Relaxed crystal structures

Bi3AlS6 (Cmc21), relaxed in r2SCAN+rVV10:
{"group": "Cmc2_1", "cell": {"a": 10.965, "b": 13.591, "c": 6.534}, "sites": [["Bi", "4a", 0, 0.1032, 0], ["Bi", "8b", 0.1858, 0.396, 0.0675], ["Al", "4a", 0, 0.3018, 0.6145], ["S", "4a", 0, 0.2801, 0.2763], ["S", "4a", 0, 0.454, 0.7527], ["S", "8b", 0.1609, 0.027, 0.2866], ["S", "8b", 0.163, 0.2357, 0.7781]]}

Bi3AlS6 (P21/m), relaxed in r2SCAN+rVV10:
{"group": "P2_1/m", "cell": {"a": 11.952, "b": 3.775, "c": 10.931, "beta": 96.74}, "sites": [["Al", "2e", 0.5417, 0.25, 0.1309], ["Bi", "2e", 0.6753, 0.75, 0.3986], ["Bi", "2e", 0.0255, 0.25, 0.3256], ["Bi", "2e", 0.1654, 0.75, 0.0536], ["S", "2e", 0.6177, 0.75, 0.0129], ["S", "2e", 0.7284, 0.25, 0.2504], ["S", "2e", 0.4829, 0.75, 0.2629], ["S", "2e", 0.1303, 0.75, 0.4698], ["S", "2e", 0.2166, 0.25, 0.2246], ["S", "2e", 0.9611, 0.75, 0.1254]]}

Bi3AlS6 (P21/m), relaxed in r2SCAN+rVV10:
{"group": "P2_1/m", "cell": {"a": 11.945, "b": 3.952, "c": 10.888, "beta": 99.32}, "sites": [["Al", "2e", 0.5748, 0.25, 0.1005], ["Bi", "2e", 0.637, 0.75, 0.4731], ["Bi", "2e", 0.0037, 0.25, 0.3323], ["Bi", "2e", 0.1502, 0.75, 0.0719], ["S", "2e", 0.6131, 0.75, -0.0089], ["S", "2e", 0.6749, 0.25, 0.2847], ["S", "2e", 0.4258, 0.75, 0.3729], ["S", "2e", 0.1186, 0.75, 0.4608], ["S", "2e", 0.1992, 0.25, 0.2364], ["S", "2e", 0.9461, 0.75, 0.1205]]}

LiBiS2 (R-3m), relaxed in r2SCAN+rVV10:
{"group": "R-3m", "cell": {"a": 3.944, "c": 18.851}, "sites": [["Li", "3a", 0, 0, 0], ["Bi", "3b", 0, 0, 0.5], ["S", "6c", 0, 0, 0.2547]]}

LiBiS2 (I41/amd), relaxed in r2SCAN+rVV10:
{"group": "I4_1/amd", "origin": 1, "cell": {"a": 5.535, "c": 11.116}, "sites": [["Bi", "4a", 0, 0, 0], ["Li", "4b", 0, 0, 0.5], ["S", "8e", 0, 0, 0.2529]]}

Sr2Bi2S5 (P-3m1), relaxed in r2SCAN+rVV10:
{"group": "P-3m1", "cell": {"a": 4.129, "c": 16.234}, "sites": [["Sr", "2d", "1/3", "2/3", 0.1094], ["Bi", "2c", 0, 0, 0.3321], ["S", "1a", 0, 0, 0], ["S", "2d", "1/3", "2/3", 0.4157], ["S", "2d", "1/3", "2/3", 0.7826]]}

Sr2Bi2S5 (Pnma), relaxed in r2SCAN+rVV10:
{"group": "Pnma", "cell": {"a": 20.568, "b": 4.108, "c": 11.056}, "sites": [["Bi", "4c", 0.6338, 0.25, 0.8868], ["Bi", "4c", 0.5284, 0.25, 0.2021], ["Sr", "4c", 0.7144, 0.75, 0.1881], ["Sr", "4c", 0.6008, 0.75, 0.5079], ["S", "4c", 0.6732, 0.75, 0.7409], ["S", "4c", 0.7412, 0.25, 0.9925], ["S", "4c", 0.5802, 0.75, 0.0535], ["S", "4c", 0.6338, 0.25, 0.3237], ["S", "4c", 0.4786, 0.75, 0.3529]]}
